Relaxed point defects in LuTaO4 (C2/c)

Each is one defect in a periodic cell, named by the atoms that it adds and removes. Nearby atoms may have rearranged, and its site needn't be the most stable one. Unless it was free, the lattice is the bulk crystal's, which may come from another functional.

Lu in place of one Ta atom (Lu11O40Ta9, charge +4), loosely relaxed in r2SCAN:
60
Lattice="7.0714 5.4154 3.8022 7.0714 -5.4154 3.8022 3.1529 5.4154 -7.5746" pbc="T T T"
O 3.932 5.126 -6.453
O 5.509 3.086 -5.078
O 5.926 5.709 -4.86
Ta 4.066 4.238 -4.762
Lu 7.555 4.021 -4.73
O 8.291 7.248 -4.211
O 7.32 2.355 -3.183
O 11.039 7.874 -3.215
O 11.227 5.149 -2.861
Ta 5.912 1.187 -2.759
Lu 9.39 1.421 -2.785
O 4.463 2.346 -2.578
O 7.651 5.258 -2.623
O 11.471 2.333 -2.493
Lu 9.597 6.599 -2.45
O 9.114 3.033 -1.256
O 6.133 0.343 -1.022
Lu 4.31 4.008 -0.934
Lu 11.177 3.95 -0.861
Ta 7.773 4.315 -0.935
O 9.67 8.379 -0.92
O 2.484 0.274 -0.771
Ta 14.491 4.536 -0.831
O 5.889 5.75 -0.82
O 12.912 5.805 -0.764
Lu 7.717 -1.316 -0.695
O 9.331 0.289 -0.697
O 6.332 3.081 -0.711
O 9.531 5.494 -0.695
O 13.303 3.152 -0.451
O 10.945 2.284 0.632
O 4.071 2.316 0.664
O 4.475 -0.352 0.826
O 11.32 -0.375 0.799
Lu 6.096 1.458 0.815
Lu 12.903 1.323 0.942
O 7.727 5.036 0.897
Ta 2.66 1.132 0.971
Ta 9.519 1.151 1.029
O 14.825 5.11 0.963
Lu 9.545 6.763 1.094
O 11.328 5.093 1.162
O 7.64 -0.311 1.283
O 8.092 2.341 1.321
O 12.929 3.077 2.482
O 9.358 -2.371 2.606
O 9.72 0.289 2.749
O 5.726 3.051 2.76
O 5.937 0.709 2.938
Lu 7.999 4.032 2.905
Ta 11.48 4.23 2.871
Ta 8.019 -1.165 2.983
O 10.064 3.043 3.077
O 6.458 -2.135 3.286
O 14.607 2.277 4.505
Lu 9.796 1.446 4.704
Ta 13.172 1.078 4.757
O 11.359 -0.308 4.881
O 11.81 2.338 5.114
O 13.23 0.247 6.561

Lu in place of one Ta atom (Lu11O40Ta9, charge +1, atomic moments summing to 0.9 μB), loosely relaxed in r2SCAN:
60
Lattice="7.0714 5.4154 3.8022 7.0714 -5.4154 3.8022 3.1529 5.4154 -7.5746" pbc="T T T"
O 3.925 5.145 -6.475
O 5.545 3.095 -5.006
O 5.859 5.691 -4.864
Ta 4.078 4.205 -4.805
Lu 7.549 3.979 -4.681
O 8.111 6.925 -4.26
O 11.034 7.874 -3.198
O 7.344 2.289 -3.139
O 11.243 5.141 -2.871
Ta 5.929 1.135 -2.762
Lu 9.394 1.441 -2.765
O 7.571 5.128 -2.59
O 4.478 2.285 -2.539
O 11.481 2.351 -2.5
Lu 9.569 6.632 -2.529
O 9.167 3.06 -1.229
O 6.132 0.383 -0.967
Lu 4.329 4.015 -0.936
Lu 11.219 3.981 -0.861
Ta 7.808 4.297 -0.877
Ta 14.624 4.446 -0.865
O 9.64 8.402 -0.896
O 2.477 0.296 -0.785
O 12.912 5.77 -0.753
Lu 7.715 -1.276 -0.693
O 9.329 0.309 -0.712
O 9.567 5.547 -0.739
O 6.334 3.133 -0.62
O 13.343 3.132 -0.464
O 10.99 2.247 0.611
O 4.03 2.323 0.621
O 11.308 -0.43 0.783
O 4.435 -0.319 0.862
Lu 12.933 1.309 0.918
O 7.728 5.102 0.918
Ta 2.643 1.119 0.959
Ta 9.538 1.152 1.019
Lu 6.06 1.531 0.951
O 14.84 5.032 0.97
Lu 9.523 6.766 1.058
O 11.328 5.045 1.186
O 7.661 -0.288 1.29
O 8.132 2.342 1.28
O 12.935 3.107 2.479
O 5.874 3.285 2.518
O 9.359 -2.338 2.565
O 9.738 0.31 2.75
Lu 7.967 4 2.905
Ta 11.475 4.23 2.915
Ta 8.01 -1.161 2.981
O 12.926 0.388 2.98
O 5.886 0.468 2.992
O 10.054 3.057 3.058
O 6.467 -2.149 3.281
O 14.596 2.321 4.49
Lu 9.761 1.47 4.733
Ta 13.154 1.133 4.757
O 11.354 -0.283 4.883
O 11.788 2.403 5.055
O 13.195 0.453 6.588

Lu in place of one Ta atom (Lu11O40Ta9, charge +3, atomic moments summing to 0.8 μB), loosely relaxed in r2SCAN:
60
Lattice="7.0714 5.4154 3.8022 7.0714 -5.4154 3.8022 3.1529 5.4154 -7.5746" pbc="T T T"
O 3.916 5.115 -6.457
O 5.473 3.093 -5.142
O 5.926 5.711 -4.858
Lu 7.552 4.006 -4.731
Ta 4.053 4.257 -4.749
O 8.286 7.248 -4.193
O 7.314 2.335 -3.207
O 11.064 7.868 -3.21
O 11.247 5.156 -2.865
Ta 5.911 1.19 -2.755
Lu 9.374 1.44 -2.78
O 4.453 2.341 -2.601
O 7.647 5.238 -2.623
O 11.467 2.329 -2.494
Lu 9.582 6.556 -2.445
O 9.118 3.034 -1.239
O 6.136 0.357 -1.014
O 9.664 8.386 -0.955
Lu 11.172 3.942 -0.856
Lu 4.321 3.997 -0.938
Ta 7.779 4.306 -0.922
O 2.475 0.284 -0.772
Ta 14.496 4.538 -0.821
O 5.884 5.761 -0.822
O 12.916 5.805 -0.765
Lu 7.713 -1.309 -0.692
O 9.335 0.289 -0.688
O 6.327 3.088 -0.706
O 9.547 5.499 -0.697
O 13.301 3.158 -0.453
O 10.958 2.271 0.633
O 4.063 2.309 0.663
O 4.478 -0.352 0.829
O 11.338 -0.383 0.809
Lu 6.086 1.468 0.82
Lu 12.913 1.326 0.942
O 7.709 5.035 0.899
Ta 2.654 1.132 0.973
Ta 9.51 1.172 1.032
O 14.82 5.093 0.979
Lu 9.54 6.755 1.084
O 11.335 5.084 1.169
O 7.639 -0.31 1.287
O 8.08 2.333 1.349
O 12.932 3.087 2.48
O 9.359 -2.362 2.591
O 9.731 0.297 2.744
O 5.732 3.058 2.787
O 5.945 0.707 2.945
Lu 7.995 4.069 2.872
Ta 11.479 4.224 2.881
Ta 8.014 -1.169 2.982
O 10.047 3.053 3.071
O 6.454 -2.121 3.288
O 14.614 2.275 4.489
Lu 9.855 1.425 4.701
Ta 13.184 1.076 4.759
O 11.372 -0.332 4.882
O 11.823 2.336 5.104
O 13.214 0.276 6.58
